Relaxed crystal structures

PuCl3 (P63/m), relaxed in r2SCAN:
{"group": "P6_3/m", "cell": {"a": 7.412, "c": 4.284}, "sites": [["Pu", "2c", "1/3", "2/3", 0.25], ["Cl", "6h", 0.3895, 0.0853, 0.25]]}

ThCl3 (P63/m), relaxed in r2SCAN:
{"group": "P6_3/m", "cell": {"a": 8.107, "c": 3.788}, "sites": [["Th", "2c", "1/3", "2/3", 0.25], ["Cl", "6h", 0.3853, 0.0811, 0.25]]}

SbCl3 (P63/m), relaxed in r2SCAN:
{"group": "P6_3/m", "cell": {"a": 8.614, "c": 3.675}, "sites": [["Sb", "2c", "1/3", "2/3", 0.25], ["Cl", "6h", 0.417, 0.1281, 0.25]]}

YCl3 (P63/m), relaxed in r2SCAN:
{"group": "P6_3/m", "cell": {"a": 7.529, "c": 3.954}, "sites": [["Y", "2c", "1/3", "2/3", 0.25], ["Cl", "6h", 0.3954, 0.0943, 0.25]]}

AcH3 (P63/m), relaxed in r2SCAN:
{"group": "P6_3/m", "cell": {"a": 6.419, "c": 4.075}, "sites": [["Ac", "2c", "1/3", "2/3", 0.25], ["H", "6h", 0.4347, 0.0917, 0.25]]}

BiCl3 (P63/m), relaxed in r2SCAN:
{"group": "P6_3/m", "cell": {"a": 7.905, "c": 3.952}, "sites": [["Bi", "2c", "1/3", "2/3", 0.25], ["Cl", "6h", 0.3972, 0.1012, 0.25]]}

AcS3 (P63/m), relaxed in r2SCAN:
{"group": "P6_3/m", "cell": {"a": 8.613, "c": 4.217}, "sites": [["Ac", "2c", "1/3", "2/3", 0.25], ["S", "6h", 0.4211, 0.0523, 0.25]]}

AcS3 (P63/m), no spin, relaxed in r2SCAN:
{"group": "P6_3/m", "cell": {"a": 8.942, "c": 4.598}, "sites": [["Ac", "2c", "1/3", "2/3", 0.25], ["S", "6h", 0.4835, 0.0318, 0.25]]}
